Relaxed structures: In0.125Ga0.875As/Al0.75Ga0.25As0.625Sb0.375 on GaAs(001)

Each layer is strained to the substrate's lattice, and an alloy is one quasirandom cell.

Bulk Al0.75Ga0.25As0.625Sb0.375, strained in its (001) plane (12 Al, 10 As, 4 Ga and 6 Sb atoms), relaxed in r2SCAN+rVV10:
32
Lattice="7.9917 0 0 0 7.9917 0 0 0 12.0452" pbc="T T T"
Al 0.001 0.119 0.822
Al 3.999 0.01 0.941
Al -0.001 3.893 0.852
Al 3.999 3.992 0.976
As 1.962 0.039 2.322
As 6.033 0.04 2.322
As 1.961 3.963 2.314
As 6.034 3.968 2.315
Al 1.891 5.98 3.689
Al 6.105 5.984 3.69
Al 1.993 2.019 3.791
Ga 5.995 2.022 3.798
As 0.003 2.039 5.212
As 3.992 2.049 5.219
As 0 5.939 5.218
Sb 4 5.966 5.232
Al 0 7.989 6.528
Ga 3.999 0.12 6.667
Al 7.987 3.979 6.726
Ga 4.001 3.898 6.828
Sb 1.957 0.035 8.22
Sb 6.035 0.025 8.225
As 1.961 3.949 8.213
As 6.029 3.941 8.226
Al 2.001 5.884 9.688
Al 5.99 5.876 9.695
Al 1.885 2.098 9.806
Ga 6.091 2.071 9.813
As 0.003 2.031 11.344
Sb 3.993 2.025 11.339
Sb 0 5.978 11.343
Sb 3.996 5.971 11.352

A superlattice of the two layers (19 Al, 41 As, 25 Ga, 4 In and 7 Sb atoms), relaxed in r2SCAN:
96
Lattice="7.9917 0 0 0 7.9917 0 0 0 35.334" pbc="T T T"
Ga 0.025 4.01 0.628
In 0.026 7.974 0.64
Ga 3.973 0.056 0.724
Ga 3.981 3.947 0.701
As 6.016 4.078 2.049
As 1.986 3.986 2.145
As 5.923 7.913 2.145
As 2.067 0.021 2.241
Ga 1.996 2.023 3.64
In 6.008 2.024 3.623
Ga 2.013 5.981 3.608
Ga 5.982 5.975 3.597
As -0.001 5.994 5.033
As 3.999 5.98 5.049
As 3.914 2.012 5.133
As 0.092 2.004 5.153
Ga 0.017 4.024 6.516
Ga 3.984 4.014 6.501
Ga 0.017 7.97 6.513
Ga 3.984 7.976 6.501
As 5.992 0 7.927
As 2.017 4.016 7.93
As 5.98 4.002 7.908
As 2.004 7.979 7.949
Ga 2.016 2.016 9.349
Ga 5.979 2.015 9.347
Ga 5.976 5.983 9.348
Ga 2.015 5.984 9.352
As 0.002 2.09 10.735
As 0.011 5.912 10.716
As 3.997 2 10.818
As 3.983 5.997 10.794
Ga 0.022 4.015 12.237
Ga 3.985 4.016 12.238
Ga 3.98 7.977 12.242
In 0.022 7.986 12.251
As 5.997 4.088 13.627
As 2.007 4.001 13.71
As 5.898 7.901 13.714
As 2.098 0.003 13.795
Ga 2.035 2.017 15.178
In 5.964 2.02 15.182
Ga 2.017 5.982 15.185
Ga 5.977 5.977 15.181
As 0 6 16.606
As 3.997 5.978 16.646
As 0.099 1.992 16.655
As 3.902 2.007 16.742
Al 0.021 3.993 18.032
Al 0.02 0.004 18.062
Al 3.976 4.015 18.103
Al 3.976 7.968 18.101
As 6.009 0.014 19.497
As 1.974 4.001 19.501
As 6.016 3.985 19.456
As 1.981 7.986 19.541
Ga 5.993 2.026 20.947
Al 1.907 5.97 20.927
Al 6.079 5.971 20.878
Al 1.99 2.022 20.951
As 7.99 2.04 22.378
As 3.991 2.053 22.39
As 7.974 5.932 22.405
Sb 4.008 5.962 22.461
Al 7.985 7.99 23.707
Ga 3.999 0.135 23.865
Al 7.981 3.973 23.914
Ga 4.001 3.886 24.032
Sb 1.946 0.035 25.41
Sb 6.04 0.023 25.42
As 1.953 3.944 25.41
As 6.031 3.932 25.427
Al 1.994 5.882 26.888
Al 5.99 5.871 26.895
Al 1.877 2.094 27.006
Ga 6.096 2.064 27.014
Sb 3.993 2.02 28.53
As 0 2.04 28.553
Sb 3.993 5.971 28.552
Sb 7.988 5.972 28.557
Al 7.987 0.126 30.07
Al 7.984 3.888 30.128
Al 4.002 0.014 30.189
Al 4.002 3.983 30.214
As 6.033 0.045 31.579
As 1.959 0.056 31.561
As 1.978 3.942 31.57
As 6.012 3.957 31.591
Al 1.895 5.988 32.898
Al 6.094 5.991 32.949
Al 2.014 2.008 33.073
Ga 5.977 2.009 33.092
As 0.023 5.905 34.417
As 0.009 2.083 34.466
Sb 3.97 6.008 34.467
As 3.988 1.993 34.562
